Relaxed surfaces of GaZnTi6 (Pmm2)

Miller indices refer to the conventional cell with roughly a = 5.7 Å, b = 4.7 Å, c = 4.9 Å. A slab's termination, or an adsorbate's site, needn't be the most stable one. Unless it was free, the lattice is the bulk crystal's, which may come from another functional.

A (010) slab (4 Ga, 24 Ti and 4 Zn atoms), relaxed in RPBE with the first 16 atoms held:
32
Lattice="5.7931 0 0 0 9.9789 0 0 0 21.8056" pbc="T T F"
Ga 0 0.001 9.719
Zn 2.897 0.008 9.719
Ti 1.448 2.563 9.719
Ti 4.345 2.563 9.719
Ga 0 4.99 9.719
Zn 2.897 4.997 9.719
Ti 1.448 7.552 9.719
Ti 4.345 7.552 9.719
Ti 1.431 0.789 12.087
Ti 4.362 0.789 12.087
Ti 0 3.327 12.087
Ti 2.897 3.272 12.087
Ti 1.431 5.779 12.087
Ti 4.362 5.779 12.087
Ti 0 8.316 12.087
Ti 2.897 8.262 12.087
Ti 2.897 3.431 7.183
Ti 2.897 8.421 7.183
Ti 0 3.461 7.286
Ti 0 8.451 7.286
Ti 1.452 0.81 7.559
Ti 4.341 0.81 7.559
Ti 1.452 5.799 7.559
Ti 4.341 5.799 7.559
Zn 2.897 0.022 14.374
Ti 1.399 2.561 14.355
Ti 4.394 2.561 14.355
Zn 2.897 5.012 14.374
Ti 1.399 7.55 14.355
Ti 4.394 7.55 14.355
Ga 0 0.011 14.47
Ga 0 5.001 14.47

A (010) slab (4 Ga, 24 Ti and 4 Zn atoms), relaxed in RPBE with the first 16 atoms held:
32
Lattice="5.7931 0 0 0 9.9789 0 0 0 21.8056" pbc="T T F"
Ti 2.897 3.431 5.933
Ti 2.897 8.421 5.933
Ti 0 3.461 6.036
Ti 0 8.451 6.036
Ti 1.452 0.81 6.309
Ti 4.341 0.81 6.309
Ti 1.452 5.799 6.309
Ti 4.341 5.799 6.309
Ga 0 0.001 8.469
Zn 2.897 0.008 8.469
Ti 1.448 2.563 8.469
Ti 4.345 2.563 8.469
Ga 0 4.99 8.469
Zn 2.897 4.997 8.469
Ti 1.448 7.552 8.469
Ti 4.345 7.552 8.469
Ti 1.408 0.83 10.856
Ti 4.385 0.83 10.856
Ti 2.897 3.209 10.92
Ti 0 3.298 10.88
Ti 1.408 5.82 10.856
Ti 4.385 5.82 10.856
Ti 2.897 8.199 10.92
Ti 0 8.288 10.88
Zn 2.897 0.016 13.146
Zn 2.897 5.006 13.146
Ti 1.384 2.54 13.16
Ti 4.409 2.54 13.16
Ti 1.384 7.53 13.16
Ti 4.409 7.53 13.16
Ga 0 4.987 13.254
Ga 0 9.977 13.254

A (010) slab (4 Ga, 24 Ti and 4 Zn atoms), relaxed in RPBE with the first 16 atoms held:
32
Lattice="5.7931 0 0 0 9.9789 0 0 0 21.8056" pbc="T T F"
Ga 0 0.011 6.086
Ga 0 5.001 6.086
Zn 2.897 0.022 6.182
Ti 1.399 2.561 6.201
Ti 4.394 2.561 6.201
Zn 2.897 5.012 6.182
Ti 1.399 7.55 6.201
Ti 4.394 7.55 6.201
Ti 1.431 0.789 8.469
Ti 4.362 0.789 8.469
Ti 0 3.327 8.469
Ti 2.897 3.272 8.469
Ti 1.431 5.779 8.469
Ti 4.362 5.779 8.469
Ti 0 8.316 8.469
Ti 2.897 8.262 8.469
Ga 0 0.026 10.794
Zn 2.897 0.021 10.78
Ga 0 5.015 10.794
Zn 2.897 5.011 10.78
Ti 1.454 2.617 10.987
Ti 4.339 2.617 10.987
Ti 1.454 7.607 10.987
Ti 4.339 7.607 10.987
Ti 1.457 0.752 13.005
Ti 4.336 0.752 13.005
Ti 1.457 5.742 13.005
Ti 4.336 5.742 13.005
Ti 0 3.449 13.299
Ti 0 8.438 13.299
Ti 2.897 3.41 13.432
Ti 2.897 8.399 13.432

A (010) slab with CO added as an adsorbate (1 C, 4 Ga, 1 O, 24 Ti and 4 Zn atoms), relaxed in RPBE with the first 16 atoms held:
34
Lattice="5.7931 0 0 0 9.9789 0 0 0 21.8056" pbc="T T F"
Ga 0 0.011 6.086
Ga 0 5.001 6.086
Zn 2.897 0.022 6.182
Ti 1.399 2.561 6.201
Ti 4.394 2.561 6.201
Zn 2.897 5.012 6.182
Ti 1.399 7.55 6.201
Ti 4.394 7.55 6.201
Ti 1.431 0.789 8.469
Ti 4.362 0.789 8.469
Ti 0 3.327 8.469
Ti 2.897 3.272 8.469
Ti 1.431 5.779 8.469
Ti 4.362 5.779 8.469
Ti 0 8.316 8.469
Ti 2.897 8.262 8.469
Ga 0 0.041 10.795
Zn 2.897 0.03 10.804
Ga 0 5.013 10.788
Zn 2.897 5.007 10.778
Ti 1.454 2.612 10.981
Ti 4.339 2.612 10.981
Ti 1.456 7.617 10.967
Ti 4.337 7.617 10.967
Ti 1.448 0.743 13.047
Ti 4.345 0.743 13.047
Ti 1.418 5.715 13.016
Ti 4.375 5.715 13.016
Ti 0 8.437 13.191
Ti 0 3.38 13.34
Ti 2.897 8.235 13.409
Ti 2.897 3.349 13.459
C 2.897 5.069 14.406
O 2.897 6.442 14.472

A (010) slab with CO added as an adsorbate (1 C, 4 Ga, 1 O, 24 Ti and 4 Zn atoms), relaxed in RPBE with the first 16 atoms held:
34
Lattice="5.7931 0 0 0 9.9789 0 0 0 21.8056" pbc="T T F"
Ga 0 0.011 6.086
Ga 0 5.001 6.086
Zn 2.897 0.022 6.182
Ti 1.399 2.561 6.201
Ti 4.394 2.561 6.201
Zn 2.897 5.012 6.182
Ti 1.399 7.55 6.201
Ti 4.394 7.55 6.201
Ti 1.431 0.789 8.469
Ti 4.362 0.789 8.469
Ti 0 3.327 8.469
Ti 2.897 3.272 8.469
Ti 1.431 5.779 8.469
Ti 4.362 5.779 8.469
Ti 0 8.316 8.469
Ti 2.897 8.262 8.469
Ga 0.036 0.009 10.803
Zn 2.957 0.004 10.793
Zn 2.861 4.998 10.798
Ga 5.738 5.01 10.811
Ti 1.383 2.612 10.948
Ti 4.238 2.604 10.975
Ti 1.499 7.597 10.956
Ti 4.387 7.587 10.976
Ti 1.558 0.714 13.02
Ti 1.402 5.803 13.017
Ti 4.259 5.764 13.047
Ti 4.539 0.776 13.118
Ti 5.713 3.377 13.255
Ti 0.096 8.367 13.296
Ti 2.758 3.254 13.447
Ti 2.897 8.195 13.453
C 0.112 1.528 14.312
O 1.272 2.233 14.558

A (010) slab with CO added as an adsorbate (1 C, 4 Ga, 1 O, 24 Ti and 4 Zn atoms), relaxed in RPBE with the first 16 atoms held:
34
Lattice="5.7931 0 0 0 9.9789 0 0 0 21.8056" pbc="T T F"
Ga 0 0.011 6.086
Ga 0 5.001 6.086
Zn 2.897 0.022 6.182
Ti 1.399 2.561 6.201
Ti 4.394 2.561 6.201
Zn 2.897 5.012 6.182
Ti 1.399 7.55 6.201
Ti 4.394 7.55 6.201
Ti 1.431 0.789 8.469
Ti 4.362 0.789 8.469
Ti 0 3.327 8.469
Ti 2.897 3.272 8.469
Ti 1.431 5.779 8.469
Ti 4.362 5.779 8.469
Ti 0 8.316 8.469
Ti 2.897 8.262 8.469
Ga 0 0.018 10.784
Zn 2.896 0.007 10.769
Ga 0 5.013 10.827
Zn 2.897 5.024 10.797
Ti 1.457 2.611 10.96
Ti 4.335 2.611 10.96
Ti 1.457 7.601 10.988
Ti 4.336 7.601 10.988
Ti 1.495 0.716 13.01
Ti 4.298 0.716 13.01
Ti 1.439 5.724 13.066
Ti 4.354 5.725 13.066
Ti 2.897 3.4 13.229
Ti 0 3.279 13.329
Ti 2.897 8.332 13.406
Ti 0 8.357 13.419
C 0 0.096 14.382
O 0 1.47 14.437
